Relaxed crystal structures

HfI2Cl2 (P2/c), relaxed in HSE06+D3:
{"group": "P2/c", "cell": {"a": 6.268, "b": 8.696, "c": 6.126, "beta": 98.12}, "sites": [["Hf", "2e", 0, 0.1398, 0.25], ["I", "4g", 0.2683, 0.3439, 0.4696], ["Cl", "4g", 0.2234, 0.0862, 0.9578]]}

HfNCl (R-3m), relaxed in HSE06+D3:
{"group": "R-3m", "cell": {"a": 3.551, "c": 27.164}, "sites": [["Hf", "6c", 0, 0, 0.1189], ["N", "6c", 0, 0, 0.198], ["Cl", "6c", 0, 0, 0.3863]]}

CsICl2 (R-3m), relaxed in HSE06+D3:
{"group": "R-3m", "cell": {"a": 6.225, "c": 12.196}, "sites": [["Cs", "3a", 0, 0, 0], ["I", "3b", 0, 0, 0.5], ["Cl", "6c", 0, 0, 0.2927]]}

Hg2ICl (I4mm), relaxed in HSE06+D3:
{"group": "I4mm", "cell": {"a": 4.691, "c": 11.242}, "sites": [["Hg", "2a", 0, 0, 0.1152], ["Hg", "2a", 0, 0, 0.8855], ["I", "2a", 0, 0, 0.3557], ["Cl", "2a", 0, 0, 0.6673]]}

SiICl (P21/m), relaxed in HSE06+D3:
{"group": "P2_1/m", "cell": {"a": 7.096, "b": 4.008, "c": 6.819, "beta": 102.24}, "sites": [["Si", "2e", 0.0829, 0.25, 0.9822], ["I", "2e", 0.3804, 0.25, 0.2361], ["Cl", "2e", 0.137, 0.25, 0.6989]]}

HfNCl (Pmmn), relaxed in HSE06+D3:
{"group": "Pmmn", "origin": 2, "cell": {"a": 4.097, "b": 3.472, "c": 7.892}, "sites": [["Hf", "2b", 0.25, 0.75, 0.1109], ["N", "2a", 0.25, 0.25, 0.9571], ["Cl", "2a", 0.25, 0.25, 0.3518]]}

Hg3HfCl6 (C2/m), relaxed in HSE06+D3:
{"group": "C2/m", "cell": {"a": 14.017, "b": 7.301, "c": 6.214, "beta": 124.22}, "sites": [["Hf", "2a", 0, 0, 0], ["Hg", "2d", 0.5, 0, 0.5], ["Hg", "4i", 0.3242, 0, 0.537], ["Cl", "4i", 0.1258, 0, 0.4843], ["Cl", "8j", 0.1234, 0.2354, 0.0023]]}

Hg3HfCl6 (P-1), relaxed in rev-vdW-DF2:
{"group": "P-1", "cell": {"a": 6.358, "b": 6.369, "c": 7.153, "alpha": 89.52, "beta": 111.19, "gamma": 96.26}, "sites": [["Hf", "1a", 0, 0, 0], ["Hg", "1g", 0, 0.5, 0.5], ["Hg", "2i", 0.3663, 0.3022, 0.6425], ["Cl", "2i", 0.2352, 0.3382, 0.0756], ["Cl", "2i", 0.7719, 0.1145, 0.1828], ["Cl", "2i", 0.2574, 0.8632, 0.3219]]}

Hg3HfCl6 (P-1), relaxed in HSE06+D3:
{"group": "P-1", "cell": {"a": 6.264, "b": 6.318, "c": 7.131, "alpha": 89.69, "beta": 110.71, "gamma": 96.39}, "sites": [["Hf", "1a", 0, 0, 0], ["Hg", "1g", 0, 0.5, 0.5], ["Hg", "2i", 0.3671, 0.3054, 0.6435], ["Cl", "2i", 0.236, 0.3404, 0.0744], ["Cl", "2i", 0.7712, 0.1127, 0.1857], ["Cl", "2i", 0.2608, 0.8638, 0.3186]]}

Hg2HfCl6 (P-1), relaxed in rev-vdW-DF2:
{"group": "P-1", "cell": {"a": 6.294, "b": 6.309, "c": 6.219, "alpha": 100.99, "beta": 98.51, "gamma": 99.96}, "sites": [["Hf", "1a", 0, 0, 0], ["Hg", "2i", 0.4162, 0.6207, 0.3772], ["Cl", "2i", 0.2102, 0.3366, 0.9297], ["Cl", "2i", 0.3537, 0.9458, 0.2089], ["Cl", "2i", 0.9403, 0.2169, 0.342]]}

Hg2HfCl6 (P-1), relaxed in HSE06+D3:
{"group": "P-1", "cell": {"a": 6.245, "b": 6.264, "c": 6.177, "alpha": 100.86, "beta": 98.43, "gamma": 99.76}, "sites": [["Hf", "1a", 0, 0, 0], ["Hg", "2i", 0.4174, 0.6191, 0.3756], ["Cl", "2i", 0.2113, 0.3373, 0.9306], ["Cl", "2i", 0.353, 0.942, 0.2093], ["Cl", "2i", 0.9388, 0.2163, 0.3419]]}

Hg3HfCl6 (P-1), relaxed in rev-vdW-DF2:
{"group": "P-1", "cell": {"a": 6.209, "b": 6.311, "c": 7.208, "alpha": 93.45, "beta": 103.18, "gamma": 100.81}, "sites": [["Hf", "1a", 0, 0, 0], ["Hg", "1h", 0.5, 0.5, 0.5], ["Hg", "2i", 0.1392, 0.3193, 0.6114], ["Cl", "2i", 0.2501, 0.3558, 0.0614], ["Cl", "2i", 0.7676, 0.1238, 0.1977], ["Cl", "2i", 0.2285, 0.8812, 0.297]]}

Hg2HfCl6 (P-1), relaxed in rev-vdW-DF2:
{"group": "P-1", "cell": {"a": 6.304, "b": 6.331, "c": 6.304, "alpha": 99.81, "beta": 99.77, "gamma": 94.16}, "sites": [["Hf", "1a", 0, 0, 0], ["Hg", "2i", 0.386, 0.4444, 0.3063], ["Cl", "2i", 0.202, 0.3282, 0.9156], ["Cl", "2i", 0.3345, 0.9177, 0.2099], ["Cl", "2i", 0.9322, 0.221, 0.3315]]}

Hg2HfCl6 (P-1), relaxed in HSE06+D3:
{"group": "P-1", "cell": {"a": 6.265, "b": 6.286, "c": 6.248, "alpha": 99.84, "beta": 99.32, "gamma": 94.3}, "sites": [["Hf", "1a", 0, 0, 0], ["Hg", "2i", 0.3847, 0.4438, 0.3083], ["Cl", "2i", 0.2046, 0.3296, 0.9189], ["Cl", "2i", 0.3338, 0.917, 0.2086], ["Cl", "2i", 0.9328, 0.2212, 0.334]]}

Cd3HfCl6 (C2/m), relaxed in rev-vdW-DF2:
{"group": "C2/m", "cell": {"a": 14.191, "b": 7.333, "c": 6.244, "beta": 124.95}, "sites": [["Hf", "2a", 0, 0, 0], ["Cd", "2d", 0.5, 0, 0.5], ["Cd", "4i", 0.3329, 0, 0.5776], ["Cl", "4i", 0.1213, 0, 0.483], ["Cl", "8j", 0.1262, 0.2365, 0.0138]]}

Hg3HfCl6 (P-1), relaxed in HSE06+D3:
{"group": "P-1", "cell": {"a": 6.101, "b": 6.286, "c": 7.167, "alpha": 93.96, "beta": 102.46, "gamma": 100.25}, "sites": [["Hf", "1a", 0, 0, 0], ["Hg", "1h", 0.5, 0.5, 0.5], ["Hg", "2i", 0.1438, 0.32, 0.6184], ["Cl", "2i", 0.2497, 0.3548, 0.0615], ["Cl", "2i", 0.7632, 0.1242, 0.199], ["Cl", "2i", 0.2258, 0.8789, 0.2957]]}
